Relaxed structures: In2Se3-oct on ZrNI

In the stack, the two sheets are strained by up to about 3% to share a cell.

The stack (I18In14N18Se21Zr18), relaxed in r2SCAN+rVV10:
89
Lattice="10.9292 0 0 -5.4646 9.465 0 0 0 31.3535" pbc="T T F"
I 1.821 1.052 6.939
I 5.465 1.052 6.938
I 9.108 1.052 6.939
I 0 4.207 6.938
I 3.643 4.207 6.938
I 7.286 4.207 6.938
I -1.822 7.362 6.939
I 1.822 7.362 6.939
I 5.465 7.362 6.939
Zr 0 0 9.173
Zr 3.643 0 9.173
Zr 7.286 0.001 9.173
Zr 1.823 3.154 9.172
Zr 5.465 3.155 9.173
Zr 9.107 3.154 9.172
Zr 0 6.31 9.172
Zr 3.644 6.311 9.172
Zr 7.285 6.31 9.173
N 0 2.103 9.595
N 3.645 2.102 9.595
N 7.285 2.104 9.596
N -1.823 5.258 9.594
N 1.822 5.258 9.594
N 5.464 5.257 9.596
N -3.643 8.413 9.596
N 0.001 8.415 9.595
N 3.643 8.415 9.596
N -0.001 6.311 11.35
N 0.001 -0.001 11.356
N 3.642 0 11.356
N 7.287 0.003 11.356
N 1.825 3.153 11.353
N 5.465 3.155 11.357
N 9.107 3.152 11.354
N 3.645 6.312 11.354
N 7.283 6.309 11.355
Zr 0.001 2.103 11.782
Zr 3.643 2.103 11.787
Zr 7.286 2.103 11.788
Zr -1.822 5.258 11.78
Zr 1.822 5.259 11.779
Zr 5.464 5.258 11.786
Zr -3.643 8.413 11.785
Zr -0.001 8.413 11.782
Zr 3.643 8.414 11.785
I 1.827 1.054 14.021
I 5.46 1.051 14.026
I 9.111 1.052 14.022
I 0.008 4.206 13.986
I 3.645 4.216 14.013
I 7.29 4.199 14.018
I -1.827 7.352 14.004
I 1.811 7.367 14
I 5.462 7.362 14.026
Se 7.335 1.524 17.649
Se 0.311 0.169 17.651
Se 3.428 2.869 17.655
Se -0.48 4.225 17.677
Se 6.554 5.583 17.654
Se 2.66 6.926 17.665
Se -1.244 8.289 17.661
In 2.653 0.621 18.941
In 9.673 1.963 18.942
In 5.774 3.325 18.939
In 1.872 4.678 18.944
In -2.034 6.032 18.946
In 4.998 7.382 18.94
In 1.092 8.737 18.942
Se 4.993 1.069 20.595
Se 1.09 2.424 20.594
Se 8.115 3.775 20.595
Se 4.214 5.126 20.595
Se 0.314 6.482 20.595
Se -3.592 7.832 20.593
Se 3.431 9.186 20.592
In 4.994 1.074 23.121
In 1.092 2.424 23.12
In 8.114 3.775 23.121
In 4.213 5.129 23.121
In 0.308 6.48 23.121
In -3.592 7.831 23.121
In 3.434 9.185 23.12
Se 0.312 0.17 24.3
Se 7.336 1.521 24.303
Se 3.432 2.876 24.303
Se -0.472 4.225 24.301
Se 6.555 5.579 24.303
Se 2.652 6.932 24.302
Se -1.251 8.283 24.303
